Relaxed structures: P63/mmc Lu(0001) on Pm-3m ZrRu(111)

7 cells of Lu(0001) on 4 of ZrRu(111), with [1-540] along [10-1]; the film is strained by −0.6% and −0.6% in the plane and +0.4% along its normal. The learned potential PET-MAD placed the film on the substrate, for up to three pairs of terminations. DFT then relaxed up to 6 Å on each side of the interface, with the rest of the substrate held and the rest of the film rigid, and the same atoms of each slab alone.

The interface (Lu35Ru28Zr28), relaxed in r2SCAN+rVV10:
91
Lattice="9.204 0 0 -4.602 7.9709 0 0 0 38.4" pbc="T T F"
Zr 0.001 2.656 6.869
Zr 4.603 2.656 6.869
Zr -2.3 6.641 6.869
Zr 2.302 6.641 6.869
Ru 2.299 1.324 7.814
Ru 6.901 1.324 7.814
Ru -0.002 5.309 7.814
Ru 4.6 5.309 7.814
Zr 2.3 3.983 8.562
Zr 6.902 3.983 8.562
Zr -0.001 7.969 8.562
Zr 4.601 7.969 8.562
Ru -0.002 2.654 9.536
Ru 4.6 2.654 9.536
Ru -2.303 6.64 9.536
Ru 2.299 6.64 9.536
Zr 2.3 1.328 10.491
Zr 6.902 1.328 10.491
Zr -0.001 5.313 10.491
Zr 4.601 5.313 10.491
Ru 2.3 3.984 11.436
Ru 6.902 3.984 11.436
Ru -0.001 7.969 11.436
Ru 4.601 7.969 11.436
Zr 0 2.657 12.388
Zr 4.602 2.657 12.388
Zr -2.301 6.642 12.388
Zr 2.301 6.642 12.388
Ru 2.301 1.328 13.327
Ru 6.903 1.328 13.327
Ru 0 5.314 13.327
Ru 4.602 5.314 13.327
Zr -2.289 3.986 14.267
Zr 2.298 3.987 14.268
Zr -4.599 7.969 14.263
Zr 0.001 7.96 14.266
Ru 0.006 2.656 15.186
Ru 4.607 2.653 15.175
Ru -2.296 6.635 15.186
Ru 2.302 6.64 15.186
Zr 2.296 1.318 16.145
Zr 6.918 1.316 16.144
Zr 4.61 5.322 16.142
Zr 0.003 5.311 16.18
Ru -2.279 3.976 17.023
Ru 2.304 3.993 17.025
Ru -4.592 7.964 16.995
Ru -0.004 7.953 17.024
Zr 0.01 2.615 18.042
Zr 4.609 2.652 17.959
Zr 2.338 6.653 18.038
Zr -2.328 6.649 18.05
Ru 6.874 1.276 18.847
Ru 2.285 1.37 18.857
Ru 0.008 5.306 18.861
Ru 4.667 5.299 18.853
Lu 4.526 0.241 19.989
Lu 6.743 3.767 19.996
Lu 2.586 3.931 19.998
Lu 0.346 1.847 20.991
Lu -3.147 6.755 21.004
Lu 2.86 7.305 20.984
Lu 0.014 5.294 21.427
Lu 3.203 1.044 23.239
Lu 6.686 2.195 23.24
Lu 3.942 4.634 23.254
Lu 0.792 3.402 23.79
Lu -2.009 5.531 23.777
Lu 1.252 6.897 23.782
Lu 4.606 7.943 23.763
Lu 5.272 0.724 26.322
Lu -0.645 1.862 26.322
Lu 2.642 3.001 26.322
Lu 5.929 4.14 26.322
Lu 0.013 5.278 26.322
Lu 3.3 6.417 26.322
Lu -2.617 7.556 26.322
Lu 3.298 1.099 29.047
Lu 6.585 2.238 29.047
Lu 0.668 3.376 29.047
Lu 3.955 4.515 29.047
Lu -1.962 5.654 29.047
Lu 1.326 6.792 29.047
Lu 4.613 7.931 29.047
Lu 5.271 0.709 31.691
Lu -0.646 1.848 31.691
Lu 2.641 2.987 31.691
Lu 5.929 4.125 31.691
Lu 0.012 5.264 31.691
Lu 3.299 6.403 31.691
Lu -2.618 7.542 31.691

The strained slab of P63/mmc Lu(0001) alone (Lu35), relaxed in r2SCAN+rVV10:
35
Lattice="9.204 0 0 -4.602 7.9709 0 0 0 24" pbc="T T F"
Lu 5.272 0.729 6.527
Lu -0.645 1.868 6.527
Lu 2.643 3.006 6.527
Lu 5.93 4.145 6.527
Lu 0.013 5.284 6.527
Lu 3.3 6.422 6.527
Lu -2.617 7.561 6.527
Lu 3.294 1.091 9.244
Lu 6.581 2.229 9.244
Lu 0.664 3.368 9.244
Lu 3.951 4.507 9.244
Lu -1.966 5.645 9.244
Lu 1.322 6.784 9.244
Lu 4.609 7.923 9.244
Lu 5.265 0.72 12
Lu -0.652 1.859 12
Lu 2.635 2.998 12
Lu 5.922 4.136 12
Lu 0.005 5.275 12
Lu 3.292 6.414 12
Lu -2.624 7.552 12
Lu 3.29 1.096 14.725
Lu 6.577 2.234 14.725
Lu 0.661 3.373 14.725
Lu 3.948 4.512 14.725
Lu -1.969 5.65 14.725
Lu 1.318 6.789 14.725
Lu 4.605 7.928 14.725
Lu 5.264 0.706 17.369
Lu -0.653 1.845 17.369
Lu 2.634 2.983 17.369
Lu 5.921 4.122 17.369
Lu 0.004 5.261 17.369
Lu 3.292 6.4 17.369
Lu -2.625 7.538 17.369
